Relaxed crystal structures

Ca6RuO8 (Fm-3m), relaxed in r2SCAN:
{"group": "Fm-3m", "cell": {"a": 9.431}, "sites": [["Ca", "24d", 0, 0.25, 0.25], ["Ru", "4a", 0, 0, 0], ["O", "8c", 0.25, 0.25, 0.25], ["O", "24e", 0.2183, 0, 0]]}

Ca6RuO7(OH) (I4mm), relaxed in r2SCAN:
{"group": "I4mm", "cell": {"a": 6.714, "c": 9.359}, "sites": [["Ru", "2a", 0, 0, 0], ["Ca", "4b", 0, 0.5, 0.0023], ["Ca", "8c", 0.2562, 0.2562, 0.2524], ["O", "4b", 0, 0.5, 0.2521], ["O", "8c", 0.2208, 0.2208, 0.0032], ["O", "2a", 0, 0, 0.2748], ["O", "2a", 0, 0, 0.7775], ["H", "2a", 0, 0, 0.3785]]}

Ca6MnO7(OH) (I4mm), relaxed in r2SCAN:
{"group": "I4mm", "cell": {"a": 6.661, "c": 9.467}, "sites": [["Mn", "2a", 0, 0, 0], ["Ca", "4b", 0, 0.5, 0.0152], ["Ca", "8c", 0.2545, 0.2545, 0.2645], ["O", "4b", 0, 0.5, 0.2649], ["O", "8c", 0.2072, 0.2072, 0.0174], ["O", "2a", 0, 0, 0.3198], ["O", "2a", 0, 0, 0.7726], ["H", "2a", 0, 0, 0.4221]]}

Mg6FeO8 (Fm-3m), relaxed in r2SCAN:
{"group": "Fm-3m", "cell": {"a": 8.384}, "sites": [["Mg", "24d", 0, 0.25, 0.25], ["Fe", "4a", 0, 0, 0], ["O", "8c", 0.25, 0.25, 0.25], ["O", "24e", 0.2312, 0, 0]]}

Cd6FeO8 (I4/mmm), relaxed in r2SCAN:
{"group": "I4/mmm", "cell": {"a": 6.5, "c": 9.453}, "sites": [["Cd", "4c", 0, 0.5, 0], ["Cd", "8f", 0.25, 0.25, 0.25], ["Fe", "2a", 0, 0, 0], ["O", "4d", 0, 0.5, 0.25], ["O", "4e", 0, 0, 0.2305], ["O", "8h", 0.2044, 0.2044, 0]]}

Mg6VO8 (Fm-3m), relaxed in r2SCAN:
{"group": "Fm-3m", "cell": {"a": 8.398}, "sites": [["Mg", "24d", 0, 0.25, 0.25], ["V", "4a", 0, 0, 0], ["O", "8c", 0.25, 0.25, 0.25], ["O", "24e", 0.2305, 0, 0]]}

Ba6NpO8 (Fm-3m), relaxed in r2SCAN:
{"group": "Fm-3m", "cell": {"a": 10.91}, "sites": [["Ba", "24d", 0, 0.25, 0.25], ["Np", "4a", 0, 0, 0], ["O", "8c", 0.25, 0.25, 0.25], ["O", "24e", 0.208, 0, 0]]}
